Relaxed surfaces of NaGaSe2O8 (C2/m)

Miller indices refer to the conventional cell with roughly a = 8.4 Å, b = 5.5 Å, c = 7.4 Å, beta = 90.4°. A slab's termination, or an adsorbate's site, needn't be the most stable one. Unless it was free, the lattice is the bulk crystal's, which may come from another functional.

A (001) slab (4 Ga, 4 Na, 32 O and 8 Se atoms), relaxed in r2SCAN+rVV10:
48
Lattice="5.3891 0 0 0 8.0228 0 0 0 28.7923" pbc="T T F"
Na 0 7.996 7.635
O 2.695 6.599 7.811
O 0 2.221 7.924
Se 0 3.031 9.317
Se 2.695 7.122 9.337
O 1.326 4.021 9.398
O 4.063 4.021 9.398
O 1.347 0.06 9.518
O 4.043 0.06 9.518
O 2.695 6.074 10.599
O 0 2.116 10.7
Ga 2.695 4.152 10.793
Ga 0 0.23 10.995
O 2.695 2.256 11.118
O 0 6.338 11.132
O 1.354 4.354 12.281
O 4.035 4.354 12.281
O 1.356 0.367 12.421
O 4.033 0.367 12.421
Se 0 5.309 12.424
Se 2.695 1.362 12.506
O 2.695 2.127 13.913
O 0 5.971 13.889
Na 2.695 4.484 14.329
Na 0 0.264 14.464
O 0 2.622 14.879
O 2.695 6.801 14.903
Se 0 3.386 16.286
O 1.339 4.382 16.371
O 4.05 4.382 16.371
Se 2.695 7.463 16.368
O 1.34 0.395 16.512
O 4.049 0.395 16.512
O 0 2.492 17.675
O 2.695 6.433 17.661
Ga 2.695 4.519 17.798
Ga 0 0.597 18
O 2.695 2.633 18.093
O 0 6.697 18.194
O 1.348 4.688 19.275
O 4.041 4.688 19.275
O 1.369 0.727 19.394
O 4.02 0.727 19.394
Se 2.695 1.718 19.476
Se 0 5.649 19.456
O 2.695 2.528 20.868
O 0 6.172 20.982
Na 2.695 4.776 21.157

A (101) slab (4 Ga, 4 Na, 32 O and 8 Se atoms), relaxed in r2SCAN+rVV10 with the first 16 atoms held:
48
Lattice="5.3891 0 0 0 10.9189 0 0 0 24.8654" pbc="T T F"
Se 2.695 5.253 10.675
Na 2.695 1.67 11.149
Ga 0 7.13 11.149
Se 2.695 9.007 11.624
O 1.35 8.182 12.162
O 4.04 8.182 12.162
O 2.695 5.373 12.322
O 2.695 10.474 12.273
O 0 5.804 12.543
O 0 0.703 12.592
O 1.345 2.995 12.704
O 4.044 2.995 12.704
Se 0 2.17 13.242
Ga 2.695 4.047 13.716
Na 0 9.506 13.716
Se 0 5.924 14.19
O 0 1.296 7.172
O 0 6.902 7.532
O 1.34 9.235 7.552
O 4.049 9.235 7.552
Se 0 8.403 8.101
Na 0 4.765 8.619
Ga 2.695 10.126 8.619
Se 0 1.234 8.771
O 1.379 0.425 9.37
O 4.01 0.425 9.37
O 0 2.646 9.568
O 0 8.488 9.764
O 2.695 3.794 10.008
O 2.695 8.844 9.987
O 1.351 6.077 10.135
O 4.038 6.077 10.135
O 1.344 5.1 14.731
O 4.045 5.1 14.731
O 0 2.333 14.879
O 0 7.383 14.857
O 2.695 2.689 15.101
O 2.695 8.53 15.297
O 1.315 10.752 15.496
O 4.074 10.752 15.496
Se 2.695 9.943 16.094
Ga 0 1.05 16.246
Na 2.695 6.412 16.246
Se 2.695 2.774 16.765
O 1.355 1.942 17.313
O 4.034 1.942 17.313
O 2.695 4.275 17.333
O 2.695 9.881 17.693

A (001) slab (6 Ga, 6 Na, 48 O and 12 Se atoms), relaxed in r2SCAN+rVV10 with the first 30 atoms held:
72
Lattice="5.3891 0 0 0 8.0228 0 0 0 35.7785" pbc="T T F"
O 2.695 2.035 13.906
O 0 6.047 13.906
Na 0 0.369 14.396
Na 2.695 4.38 14.396
O 0 2.713 14.886
O 2.695 6.725 14.886
Se 0 3.425 16.324
Se 2.695 7.436 16.324
O 1.35 0.392 16.438
O 4.04 0.392 16.438
O 1.345 4.404 16.438
O 4.044 4.404 16.438
O 0 2.464 17.667
O 2.695 6.475 17.667
Ga 0 0.553 17.889
Ga 2.695 4.564 17.889
O 2.695 2.653 18.112
O 0 6.665 18.112
O 1.35 0.714 19.34
O 4.04 0.714 19.34
O 1.345 4.725 19.34
O 4.044 4.725 19.34
Se 2.695 1.692 19.455
Se 0 5.704 19.455
O 2.695 2.404 20.893
O 0 6.415 20.893
Na 0 0.737 21.382
Na 2.695 4.749 21.382
O 0 3.082 21.872
O 2.695 7.093 21.872
Na 0 0.021 7.607
O 2.695 6.544 7.802
O 0 2.26 7.932
Se 0 3.047 9.339
Se 2.695 7.095 9.316
O 1.327 4.033 9.44
O 4.062 4.033 9.44
O 1.348 0.041 9.48
O 4.041 0.041 9.48
O 2.695 6.085 10.609
O 0 2.095 10.697
Ga 2.695 4.168 10.842
Ga 0 0.201 10.951
O 2.695 2.264 11.121
O 0 6.316 11.13
O 1.353 4.37 12.333
O 4.036 4.37 12.333
O 1.356 0.335 12.374
O 4.033 0.335 12.374
Se 2.695 1.322 12.474
Se 0 5.335 12.463
Se 0 3.795 23.304
Se 2.695 7.805 23.315
O 1.341 0.747 23.446
O 4.048 0.747 23.446
O 1.339 4.782 23.404
O 4.05 4.782 23.404
O 2.695 6.824 24.648
O 0 2.853 24.657
Ga 2.695 4.916 24.827
Ga 0 0.949 24.936
O 2.695 3.022 25.081
O 0 7.055 25.169
O 1.368 1.084 26.339
O 4.021 1.084 26.339
O 1.346 5.076 26.298
O 4.043 5.076 26.298
Se 2.695 2.07 26.44
Se 0 6.045 26.462
O 2.695 2.857 27.846
O 0 6.596 27.977
Na 2.695 5.096 28.172
